Relaxed structures: P63/mmc Mg(10-11) on R-3m CdCN2(01-12)

6 cells of Mg(10-11) on 6 of CdCN2(01-12), with [1-210] along [20-2-1]; the film is strained by +2.4% and −1.8% in the plane and +0.0% along its normal. The learned potential PET-MAD placed the film on the substrate, for up to three pairs of terminations. DFT then relaxed up to 6 Å on each side of the interface, with the rest of the substrate held and the rest of the film rigid, and the same atoms of each slab alone.

The interface (C42Cd42Mg60N84), relaxed in r2SCAN+rVV10:
228
Lattice="3.5329 5.2726 0 -14.1315 10.5452 0 0 0 43.2" pbc="T T F"
N -1.763 1.879 6.706
N -8.829 7.151 6.706
N -5.296 7.151 6.706
N -1.763 7.151 6.706
N -12.362 12.424 6.706
N -8.829 12.424 6.706
C -5.296 5.977 7.018
C -1.764 5.977 7.018
C 1.769 5.977 7.018
C -12.362 11.249 7.018
C -8.829 11.249 7.018
C -5.296 11.249 7.018
Cd -3.53 3.27 7.105
Cd 0.003 3.27 7.105
Cd -10.595 8.543 7.105
Cd -7.062 8.543 7.105
Cd -3.53 8.543 7.105
Cd -10.595 13.815 7.105
N -5.297 4.783 7.355
N -1.764 4.783 7.355
N 1.769 4.783 7.355
N -12.363 10.055 7.355
N -8.83 10.055 7.355
N -5.297 10.055 7.355
N -3.534 3.132 9.457
N -0.001 3.132 9.457
N -10.6 8.405 9.457
N -7.067 8.405 9.457
N -3.534 8.405 9.457
N -10.6 13.677 9.457
Cd -5.3 4.621 9.794
Cd -1.767 4.621 9.794
Cd 1.765 4.621 9.794
Cd -12.366 9.894 9.794
Cd -8.833 9.894 9.794
Cd -5.3 9.894 9.794
C 0 1.978 9.865
C -7.066 7.251 9.865
C -3.533 7.251 9.865
C 0 7.251 9.865
C -10.599 12.524 9.865
C -7.066 12.524 9.865
N 0.001 0.822 10.272
N -7.065 6.095 10.272
N -3.532 6.094 10.272
N 0.001 6.095 10.272
N -10.598 11.367 10.272
N -7.065 11.367 10.272
N -5.299 4.309 12.155
N -1.766 4.309 12.155
N 1.766 4.309 12.155
N -12.365 9.581 12.155
N -8.832 9.581 12.155
N -5.299 9.581 12.155
Cd 0 0.538 12.63
C -1.766 3.175 12.63
C 1.766 3.174 12.63
Cd -7.066 5.811 12.63
Cd -3.533 5.811 12.63
Cd 0 5.811 12.63
C -8.832 8.447 12.63
C -5.299 8.447 12.63
C -1.766 8.447 12.63
Cd -10.599 11.083 12.63
Cd -7.066 11.083 12.63
C -8.832 13.72 12.63
N -1.766 2.04 13.106
N -8.832 7.313 13.106
N -5.299 7.313 13.106
N -1.766 7.313 13.106
N -12.365 12.585 13.106
N -8.832 12.585 13.106
N 0 0.22 14.976
N -7.066 5.492 14.976
N -3.533 5.492 14.976
N 0 5.492 14.976
N -10.599 10.765 14.976
N -7.066 10.765 14.976
Cd -1.766 1.722 15.452
C -3.533 4.358 15.452
C 0 4.358 15.452
Cd -8.832 6.994 15.452
Cd -5.299 6.994 15.452
Cd -1.766 6.994 15.452
C -10.599 9.631 15.452
C -7.066 9.631 15.452
C -3.533 9.631 15.452
Cd -12.365 12.267 15.452
Cd -8.832 12.267 15.452
C -10.599 14.903 15.452
N -3.533 3.224 15.928
N 0 3.224 15.928
N -10.599 8.496 15.928
N -7.066 8.496 15.928
N -3.533 8.496 15.928
N -10.599 13.769 15.928
N -1.766 1.403 17.797
N -8.832 6.676 17.797
N -5.299 6.676 17.797
N -1.766 6.676 17.797
N -12.365 11.948 17.797
N -8.832 11.948 17.797
Cd -3.533 2.905 18.273
Cd 0 2.905 18.273
C -5.299 5.542 18.273
C -1.766 5.542 18.273
C 1.766 5.542 18.273
Cd -10.599 8.178 18.273
Cd -7.066 8.178 18.273
Cd -3.533 8.178 18.273
C -12.365 10.814 18.273
C -8.832 10.814 18.273
C -5.299 10.814 18.273
Cd -10.599 13.451 18.273
N -5.299 4.408 18.749
N -1.766 4.407 18.749
N 1.766 4.407 18.749
N -12.365 9.68 18.749
N -8.832 9.68 18.749
N -5.299 9.68 18.749
N 0.024 2.555 20.519
N -10.622 13.107 20.542
N -7.043 13.089 20.542
N -7.045 7.796 20.562
N -3.529 7.753 20.576
N -0.013 7.769 20.591
C 0.028 1.457 21.046
Cd -5.335 4.035 21.083
Cd -1.799 3.991 21.124
Cd 1.77 4.142 21.115
C -7.068 6.689 21.074
C -3.545 6.658 21.116
C -0.043 6.673 21.132
Cd -5.308 9.312 21.11
Cd -12.37 9.385 21.093
Cd -8.838 9.375 21.063
C -10.616 12.009 21.065
C -7.048 11.987 21.057
N 0.032 0.373 21.648
N -7.091 5.577 21.62
N -10.607 10.906 21.636
N -7.058 10.876 21.61
N -3.567 5.554 21.679
N -0.068 5.566 21.684
N -8.763 8.54 23.141
N -8.823 13.591 23.066
N -1.456 3.004 23.193
N 1.762 3.198 23.179
N -5.206 8.484 23.242
N -1.717 8.575 23.235
Cd 0.294 1.142 23.877
Cd -0.572 5.387 23.95
Cd -7.242 5.695 23.945
Cd -7.091 11.055 23.887
Cd -10.439 11.276 23.898
Cd -3.952 5.583 23.964
C -2.05 2.86 24.244
C -8.751 13.792 24.237
C 1.96 3.493 24.323
C -8.858 8.499 24.323
C -2.019 8.335 24.364
C -5.4 8.4 24.414
N -2.55 2.707 25.363
N -8.704 13.909 25.497
N 2.107 3.683 25.561
N -2.246 8.151 25.595
N -8.938 8.456 25.591
N -5.557 8.338 25.674
Mg -2.139 6.174 26.304
Mg -5.495 11.783 26.311
Mg -10.585 9.445 26.441
Mg -8.863 12.017 26.373
Mg -10.275 15.029 26.365
Mg -3.993 3.61 26.472
Mg -7.261 9.253 26.538
Mg -12.153 12.326 26.502
Mg -5.563 6.441 26.604
Mg 0.591 4.637 26.747
Mg -3.8 9.063 26.687
Mg -1.281 2.052 26.869
Mg -1.927 4.3 28.912
Mg -7.704 6.046 28.937
Mg -0.149 6.881 28.946
Mg -11.948 10.405 28.957
Mg -10.195 13.026 28.983
Mg -5.956 8.669 29.117
Mg -7.413 11.472 29.056
Mg -5.117 4.42 29.241
Mg 2.538 5.28 29.248
Mg -3.374 7.038 29.212
Mg 0.727 2.667 29.28
Mg -9.181 8.846 29.252
Mg -1.679 2.272 31.347
Mg 0.088 4.909 31.347
Mg -5.8 6.666 31.347
Mg -4.034 9.303 31.347
Mg -9.922 11.06 31.347
Mg -8.155 13.696 31.347
Mg -3.11 5.033 31.753
Mg -8.998 6.791 31.753
Mg -1.344 7.669 31.753
Mg -7.232 9.427 31.753
Mg -13.12 11.184 31.753
Mg -11.353 13.821 31.753
Mg 0.304 2.904 33.754
Mg -5.584 4.661 33.754
Mg 2.07 5.54 33.754
Mg -3.818 7.298 33.754
Mg -9.706 9.055 33.754
Mg -7.939 11.691 33.754
Mg -2.887 3.047 34.179
Mg -1.121 5.684 34.179
Mg -7.009 7.441 34.179
Mg -5.243 10.078 34.179
Mg -11.131 11.835 34.179
Mg -9.364 14.471 34.179
Mg 0.504 0.894 36.215
Mg 2.271 3.531 36.215
Mg -3.618 5.288 36.215
Mg -1.851 7.924 36.215
Mg -7.739 9.682 36.215
Mg -5.973 12.318 36.215
Mg -0.859 3.707 36.561
Mg -6.748 5.465 36.561
Mg 0.907 6.344 36.561
Mg -4.981 8.101 36.561
Mg -10.869 9.859 36.561
Mg -9.103 12.495 36.561

The strained slab of P63/mmc Mg(10-11) alone (Mg60), relaxed in r2SCAN+rVV10:
60
Lattice="3.5329 5.2726 0 -14.1315 10.5452 0 0 0 23.04" pbc="T T F"
Mg -3.876 3.55 6.443
Mg -2.109 6.187 6.443
Mg -7.998 7.944 6.443
Mg -6.231 10.581 6.443
Mg -12.119 12.338 6.443
Mg -10.353 14.974 6.443
Mg -1.116 1.957 6.794
Mg 0.65 4.593 6.794
Mg -5.238 6.351 6.794
Mg -3.472 8.987 6.794
Mg -9.36 10.745 6.794
Mg -7.593 13.381 6.794
Mg -1.854 4.206 8.853
Mg -7.742 5.963 8.853
Mg -0.088 6.842 8.853
Mg -5.976 8.599 8.853
Mg -11.864 10.357 8.853
Mg -10.097 12.993 8.853
Mg 0.841 2.585 9.283
Mg -5.048 4.343 9.283
Mg 2.607 5.221 9.283
Mg -3.281 6.979 9.283
Mg -9.169 8.736 9.283
Mg -7.403 11.373 9.283
Mg -1.643 2.216 11.318
Mg 0.123 4.853 11.318
Mg -5.765 6.61 11.318
Mg -3.999 9.247 11.318
Mg -9.887 11.004 11.318
Mg -8.12 13.64 11.318
Mg -3.075 4.977 11.723
Mg -8.963 6.735 11.723
Mg -1.308 7.614 11.723
Mg -7.197 9.371 11.723
Mg -13.085 11.129 11.723
Mg -11.318 13.765 11.723
Mg 0.339 2.848 13.724
Mg -5.549 4.605 13.724
Mg 2.106 5.484 13.724
Mg -3.782 7.242 13.724
Mg -9.671 8.999 13.724
Mg -7.904 11.635 13.724
Mg -2.852 2.992 14.15
Mg -1.086 5.628 14.15
Mg -6.974 7.385 14.15
Mg -5.207 10.022 14.15
Mg -11.096 11.779 14.15
Mg -9.329 14.415 14.15
Mg 0.539 0.838 16.186
Mg 2.306 3.475 16.186
Mg -3.582 5.232 16.186
Mg -1.816 7.869 16.186
Mg -7.704 9.626 16.186
Mg -5.938 12.262 16.186
Mg -0.824 3.651 16.532
Mg -6.712 5.409 16.532
Mg 0.942 6.288 16.532
Mg -4.946 8.045 16.532
Mg -10.834 9.803 16.532
Mg -9.068 12.439 16.532
